Relaxed structures from a DFT study of the etch step (*Si)SiI3 + HCl(g) → *SiH + SiI3Cl(g) (HCl breaking the last Si-Si back bond) on Si(111), with one H on each top Si atom

They can include metastable forms, forms that only their symmetry keeps from distorting, and reference structures, such as a clean host or a free molecule. Many lattices were held, and may come from another functional. Learned potentials proposed many of the starting structures, and made any amorphous part.

A slab (1 Cl, 18 H, 3 I and 55 Si atoms), relaxed in r2SCAN+rVV10 with the first 27 atoms held:
77
Lattice="11.531 0 0 -5.7655 9.9861 0 0 0 27.5" pbc="T T F"
H 1.922 1.11 6
H 5.765 1.11 6
H 9.609 1.11 6
H 0 4.438 6
H 3.844 4.438 6
H 7.687 4.438 6
H -1.922 7.767 6
H 1.922 7.767 6
H 5.766 7.767 6
Si 1.922 1.11 7.496
Si 5.765 1.11 7.496
Si 9.609 1.11 7.496
Si 0 4.438 7.496
Si 3.844 4.438 7.496
Si 7.687 4.438 7.496
Si -1.922 7.767 7.496
Si 1.922 7.767 7.496
Si 5.766 7.767 7.496
Si 0 0 8.28
Si 3.844 0 8.28
Si 7.687 0 8.28
Si -1.922 3.329 8.28
Si 1.922 3.329 8.28
Si 5.766 3.329 8.28
Si -3.844 6.657 8.28
Si 0 6.657 8.28
Si 3.844 6.657 8.28
Si 0.001 0 10.627
Si 3.844 0 10.626
Si 7.688 0 10.628
Si -1.921 3.327 10.628
Si 1.923 3.328 10.629
Si 5.766 3.328 10.629
Si -3.842 6.657 10.627
Si 0.001 6.654 10.626
Si 3.844 6.656 10.628
Si 0.001 2.219 11.415
Si 3.845 2.217 11.414
Si 7.689 2.218 11.415
Si -1.921 5.546 11.412
Si 1.924 5.546 11.416
Si 5.768 5.548 11.414
Si -3.842 8.876 11.41
Si 0.001 8.874 11.405
Si 3.845 8.875 11.412
Si 0.003 2.219 13.766
Si 3.847 2.215 13.764
Si 7.689 2.218 13.766
Si -1.919 5.546 13.761
Si 1.926 5.546 13.767
Si 5.771 5.549 13.765
Si -3.84 8.876 13.758
Si 0 8.872 13.751
Si 3.845 8.875 13.762
Si 1.925 1.106 14.525
Si 5.768 1.099 14.517
Si 9.612 1.107 14.524
Si 0.002 4.438 14.527
Si 3.851 4.435 14.518
Si 7.693 4.438 14.526
Si -1.919 7.765 14.52
Si 1.921 7.767 14.521
Si 5.771 7.769 14.521
H 1.926 1.097 16.02
H 5.768 1.076 16.011
H 9.612 1.104 16.021
H -0.006 4.441 16.022
H 3.857 4.434 16.009
H 7.699 4.445 16.021
H -1.917 7.768 16.016
H 1.908 7.78 16.016
H 5.781 7.778 16.016
Cl 2.09 3.436 18.381
I 5.704 3.074 18.63
I 3.869 6.606 18.643
Si 3.702 4.274 19.308
I 3.4 4.097 21.71

A slab (1 Cl, 18 H, 3 I and 55 Si atoms), relaxed in r2SCAN+rVV10 with the first 27 atoms held:
77
Lattice="11.531 0 0 -5.7655 9.9861 0 0 0 27.5" pbc="T T F"
H 1.922 1.11 6
H 5.765 1.11 6
H 9.609 1.11 6
H 0 4.438 6
H 3.844 4.438 6
H 7.687 4.438 6
H -1.922 7.767 6
H 1.922 7.767 6
H 5.766 7.767 6
Si 1.922 1.11 7.496
Si 5.765 1.11 7.496
Si 9.609 1.11 7.496
Si 0 4.438 7.496
Si 3.844 4.438 7.496
Si 7.687 4.438 7.496
Si -1.922 7.767 7.496
Si 1.922 7.767 7.496
Si 5.766 7.767 7.496
Si 0 0 8.28
Si 3.844 0 8.28
Si 7.687 0 8.28
Si -1.922 3.329 8.28
Si 1.922 3.329 8.28
Si 5.766 3.329 8.28
Si -3.844 6.657 8.28
Si 0 6.657 8.28
Si 3.844 6.657 8.28
Si 3.844 0.016 10.622
Si 7.691 0.003 10.626
Si 11.526 0.002 10.625
Si 1.924 3.328 10.638
Si 5.764 3.331 10.637
Si 9.61 3.321 10.623
Si 0.012 6.651 10.62
Si 3.843 6.657 10.637
Si 7.676 6.653 10.621
Si 0.001 2.219 11.421
Si 7.688 2.22 11.422
Si -1.921 5.549 11.362
Si 1.932 5.542 11.445
Si 5.757 5.543 11.444
Si -3.84 8.877 11.372
Si -0.003 8.875 11.372
Si 3.844 8.877 11.424
Si 3.844 2.231 11.451
Si -1.921 5.561 13.686
Si -3.832 8.874 13.7
Si -0.013 8.873 13.701
Si 0.002 2.217 13.775
Si 3.845 2.215 13.829
Si 7.691 2.221 13.773
Si 1.915 5.554 13.817
Si 5.774 5.556 13.818
Si 3.841 8.876 13.78
Si 1.914 1.075 14.523
Si 5.78 1.077 14.515
Si 9.611 1.11 14.537
Si -0.038 4.448 14.507
Si 7.727 4.451 14.508
Si -1.923 7.762 14.48
Si 1.891 7.794 14.515
Si 5.795 7.797 14.514
Si 3.845 4.447 14.616
H 1.893 0.956 16.006
H 5.813 0.965 15.999
H 9.611 1.113 16.033
H -0.155 4.502 15.99
H 7.841 4.5 15.992
H -1.924 7.735 15.971
H 1.791 7.859 15.999
H 5.895 7.868 15.997
Si 3.823 4.476 17.005
I 1.883 3.331 17.988
I 5.793 3.343 18.002
I 3.845 6.724 17.997
H 4.426 0.96 18.265
Cl -1.747 9.723 18.292

A slab (1 Cl, 18 H, 3 I and 55 Si atoms), relaxed in r2SCAN+rVV10 with the first 27 atoms held:
77
Lattice="11.531 0 0 -5.7655 9.9861 0 0 0 27.5" pbc="T T F"
H 1.922 1.11 6
H 5.765 1.11 6
H 9.609 1.11 6
H 0 4.438 6
H 3.844 4.438 6
H 7.687 4.438 6
H -1.922 7.767 6
H 1.922 7.767 6
H 5.766 7.767 6
Si 1.922 1.11 7.496
Si 5.765 1.11 7.496
Si 9.609 1.11 7.496
Si 0 4.438 7.496
Si 3.844 4.438 7.496
Si 7.687 4.438 7.496
Si -1.922 7.767 7.496
Si 1.922 7.767 7.496
Si 5.766 7.767 7.496
Si 0 0 8.28
Si 3.844 0 8.28
Si 7.687 0 8.28
Si -1.922 3.329 8.28
Si 1.922 3.329 8.28
Si 5.766 3.329 8.28
Si -3.844 6.657 8.28
Si 0 6.657 8.28
Si 3.844 6.657 8.28
Si 3.844 0.014 10.621
Si 7.692 0.003 10.626
Si 11.526 0.002 10.625
Si 1.924 3.329 10.638
Si 5.764 3.33 10.639
Si 9.609 3.322 10.623
Si 0.013 6.651 10.619
Si 3.845 6.657 10.638
Si 7.676 6.652 10.62
Si 0 2.219 11.421
Si 3.844 2.229 11.449
Si 7.688 2.219 11.425
Si 1.932 5.542 11.445
Si 5.758 5.543 11.446
Si -1.921 5.55 11.36
Si -3.839 8.876 11.371
Si -0.003 8.874 11.369
Si 3.845 8.876 11.425
Si -1.924 5.559 13.682
Si -3.831 8.871 13.698
Si -0.013 8.87 13.694
Si -0.001 2.22 13.775
Si 3.845 2.21 13.825
Si 7.687 2.218 13.779
Si 1.914 5.554 13.818
Si 5.775 5.553 13.82
Si 3.844 8.876 13.782
Si 1.91 1.075 14.514
Si 5.777 1.069 14.518
Si 9.611 1.11 14.537
Si 7.728 4.448 14.511
Si -0.04 4.451 14.505
Si -1.921 7.76 14.475
Si 1.892 7.795 14.513
Si 5.796 7.795 14.516
Si 3.843 4.441 14.611
H 5.797 0.943 16
H 1.877 0.957 15.996
H 9.613 1.112 16.033
H -0.163 4.508 15.988
H 7.848 4.504 15.994
H -1.917 7.732 15.966
H 1.786 7.866 15.996
H 5.902 7.866 16
Si 3.854 4.466 16.994
I 1.866 3.35 17.975
I 5.782 3.305 17.983
I 3.839 6.715 17.984
H 3.236 0.992 18.219
Cl -2.095 9.762 18.224

A free molecule (1 Cl, 3 I and 1 Si atoms), relaxed in r2SCAN+rVV10:
5
pbc="F F F"
Si 0.048 -0.024 -0.03
I -0.152 2.322 -0.632
I -1.961 -1.228 -0.678
I 0.424 -0.247 2.36
Cl 1.64 -0.822 -1.02
